Relaxed surfaces of GaAlHgGeP4 (P21)

Miller indices refer to the conventional cell with roughly a = 6.7 Å, b = 6.4 Å, c = 7.9 Å, beta = 90.0°. A slab's termination, or an adsorbate's site, needn't be the most stable one. Unless it was free, the lattice is the bulk crystal's, which may come from another functional.

A (10-1) slab (4 Al, 4 Ga, 4 Ge, 4 Hg and 16 P atoms), relaxed in r2SCAN:
32
Lattice="6.4533 0 0 0 10.3372 0 0 0 23.4277" pbc="T T F"
P 0.55 2.056 6.966
Hg 2.91 2.579 7.429
P 4.129 4.745 7.406
Al 6.236 4.003 7.958
P 0.855 8.856 8.219
Ge 0.092 0.654 8.754
P 4.171 0.706 8.81
Ga 3.043 9.036 8.893
P 0.976 5.389 9.402
Ge 3.32 5.25 9.498
P 4.156 7.361 9.998
Ga 0.085 7.504 9.98
P 0.918 1.397 10.811
Al 3.3 1.556 10.859
Hg 0.043 3.78 11.165
P 3.954 3.812 11.245
P 0.727 8.153 12.183
Hg 3.269 8.185 12.263
Al 0.074 0.071 12.568
P 4.144 0.231 12.617
Ga 3.312 4.461 13.448
P 0.93 4.604 13.43
Ge 0.094 6.715 13.93
P 4.203 6.576 14.026
Ga 6.27 2.929 14.535
P 0.944 0.922 14.618
Ge 3.319 0.974 14.673
P 4.082 3.109 15.209
Al 3.01 7.962 15.469
P 0.902 7.219 16.022
Hg 6.136 9.386 15.999
P 3.777 9.909 16.462

A (001) slab (4 Al, 4 Ga, 4 Ge, 4 Hg and 16 P atoms), relaxed in r2SCAN with the first 16 atoms held:
32
Lattice="6.4533 0 0 0 6.7146 0 0 0 28.0094" pbc="T T F"
P 4.08 4.433 10.956
Al 3.228 2.232 11.078
Al 0.002 4.472 11.088
P 0.854 2.271 11.21
Hg 3.19 5.628 13.034
Ge 0.008 1.184 13.071
P 4.121 1.29 13.057
P 0.661 5.658 13.05
P 0.85 2.264 14.938
Ga 3.228 2.229 15.032
Ga 0.001 4.465 15.003
P 4.076 4.43 15.096
P 3.887 1.036 16.984
Hg 6.417 1.066 17
P 0.894 5.404 16.977
Ge 3.235 5.51 16.963
P 0.815 2.132 6.722
P 4.071 4.466 7.118
Ga 2.898 2.487 7.568
Ga 6.31 3.988 7.617
Hg 0.016 1.164 8.969
P 3.905 1.03 9.117
P 0.884 5.452 9.12
Ge 3.247 5.484 9.054
P 4.07 4.428 18.835
Al 3.272 2.21 18.975
Al 6.444 4.498 18.994
P 0.884 2.307 19.113
Ge 6.179 0.849 20.412
Hg 2.914 5.954 20.547
P 4.104 1.394 21.015
P 0.517 5.562 21.044

A (101) slab (4 Al, 4 Ga, 4 Ge, 4 Hg and 16 P atoms), relaxed in r2SCAN:
32
Lattice="6.4533 0 0 0 10.3505 0 0 0 23.4575" pbc="T T F"
P 0.559 0.939 6.978
P 4.118 8.653 7.411
Hg 2.932 0.486 7.452
Ga 6.241 9.337 7.945
P 0.857 4.458 8.238
Ge 0.1 2.327 8.782
P 4.182 2.298 8.864
Al 3.044 4.308 8.927
P 0.967 7.979 9.422
Ge 3.308 8.134 9.502
Al 0.085 5.848 9.972
P 4.161 6.023 9.975
P 0.913 1.567 10.838
Ga 3.299 1.43 10.898
Hg 0.035 9.553 11.223
P 3.948 9.531 11.28
P 0.722 5.182 12.178
Hg 3.262 5.16 12.234
P 4.139 2.796 12.62
Ga 0.073 2.933 12.56
P 0.934 8.69 13.483
Al 3.312 8.865 13.485
Ge 0.082 6.579 13.955
P 4.193 6.734 14.035
Al 6.27 0.055 14.531
P 0.955 2.065 14.594
Ge 3.326 2.036 14.676
P 4.083 10.255 15.22
Ga 3.014 5.376 15.512
Hg 6.158 3.876 16.006
P 0.892 6.06 16.047
P 3.786 3.423 16.479

A (100) slab (4 Al, 4 Ga, 4 Ge, 4 Hg and 16 P atoms), relaxed in r2SCAN:
32
Lattice="6.4533 0 0 0 7.8683 0 0 0 25.4715" pbc="T T F"
P 3.68 5.9 6.77
P 4.149 1.959 7.242
Hg 6.019 5.879 7.458
Ge 6.285 1.948 7.797
Al 3.341 4.04 8.162
Ga 3.335 7.748 8.162
P 0.912 0.027 8.296
P 0.924 3.863 8.298
P 4.126 4.057 10.426
P 4.115 7.793 10.428
Al 0.048 3.941 10.535
Ga 0.037 7.856 10.541
P 0.955 5.903 11.484
Ge 3.303 5.923 11.525
Hg 3.243 1.988 11.604
P 0.716 1.962 11.692
P 3.943 5.907 13.78
Ge 0.076 1.946 13.946
Hg 0.016 5.881 13.868
P 4.181 1.965 13.988
Ga 3.264 0.013 14.93
Al 3.275 3.928 14.936
P 0.888 0.075 15.043
P 0.899 3.812 15.045
P 4.15 4.005 17.174
P 4.138 7.841 17.176
Ga 0.108 0.12 17.31
Al 0.114 3.828 17.309
Ge 3.058 5.92 17.675
Hg 2.793 1.989 18.014
P 0.922 5.909 18.229
P 0.454 1.968 18.701

A (30-2) slab (12 Al, 12 Ga, 12 Ge, 12 Hg and 48 P atoms), relaxed in r2SCAN:
96
Lattice="6.4533 0 0 0 27.1424 0 0 0 25.8314" pbc="T T F"
P 4.107 4.794 6.931
P 0.545 2.096 7.028
P 0.881 9.077 7.02
P 4.194 11.379 7.206
Hg 2.916 2.65 7.406
Al 6.214 4.185 7.632
Ga 3.096 9.402 7.658
Ge 6.355 10.98 7.737
P 3.7 14.962 8.73
P 0.96 5.811 8.803
Ge 3.303 5.696 8.881
P 4.107 21.769 8.911
P 0.846 25.985 8.937
Ge 0.085 1.042 9.044
P 4.15 7.867 8.979
Ga 0.068 7.968 9.003
P 0.596 19.103 8.997
P 4.162 1.092 9.1
P 0.934 12.472 9.05
Al 3.356 12.688 9.056
Hg 6.039 14.722 9.363
Hg 2.992 19.585 9.43
Al 6.235 21.193 9.576
Ga 3.037 26.273 9.562
P 0.969 22.806 10.773
P 0.902 2.171 10.915
Al 3.283 2.325 10.944
Hg 0.03 4.567 10.897
P 3.939 4.622 10.865
Ga 3.286 15.821 10.866
Ge 3.315 22.665 10.871
Ga 0.081 24.998 10.935
P 0.721 9.095 11.008
Hg 3.255 9.145 11.044
Al 0.058 11.393 11.017
P 4.135 11.532 11.005
Ge 0.044 18.121 11.01
P 4.152 24.838 10.963
P 0.905 15.956 11.084
P 4.153 18.024 11.106
P 0.959 12.633 12.808
Hg 0.025 21.575 12.812
Al 0.056 1.244 12.912
P 4.128 1.355 12.915
Ga 3.265 5.694 12.868
Ge 0.082 7.922 12.934
Ge 3.308 12.591 12.898
P 4.11 14.758 12.868
P 0.901 19.159 12.917
Al 3.283 19.27 12.92
P 3.938 21.574 12.865
P 0.884 5.756 12.964
P 4.186 7.881 13.024
Ga 0.038 14.819 12.963
P 0.712 26.082 12.967
Hg 3.251 26.081 13.019
P 0.927 2.49 14.725
P 4.132 4.557 14.747
Ge 3.271 2.392 14.821
P 0.909 8.981 14.826
Al 3.285 9.12 14.815
Hg 0.028 11.368 14.788
P 3.948 11.418 14.824
Hg 3.256 15.946 14.934
Al 0.056 18.188 14.887
P 4.128 18.343 14.916
Ga 3.307 22.658 14.896
P 0.925 22.817 14.868
Ga 0.059 4.692 14.965
P 0.712 15.891 14.966
Ge 0.088 24.991 14.96
P 4.195 24.85 15.058
Ga 6.263 21.383 16.27
Al 3.008 26.463 16.255
Hg 6.219 0.929 16.401
Hg 2.812 5.791 16.469
P 0.935 19.421 16.732
P 3.822 1.41 16.835
Al 0.129 7.826 16.775
P 4.161 8.041 16.781
Ga 3.295 12.545 16.829
Ge 3.312 19.471 16.787
P 0.923 12.646 16.853
P 4.072 21.671 16.895
P 0.88 25.886 16.92
P 4.187 14.702 17.029
Ge 0.077 14.817 16.951
P 0.473 5.552 17.101
Ge 3.129 9.534 18.094
Ga 6.323 11.111 18.173
Al 2.987 16.329 18.199
Hg 6.143 17.863 18.426
P 0.968 9.134 18.625
P 4.108 11.436 18.811
P 3.772 18.418 18.804
P 0.881 15.72 18.9
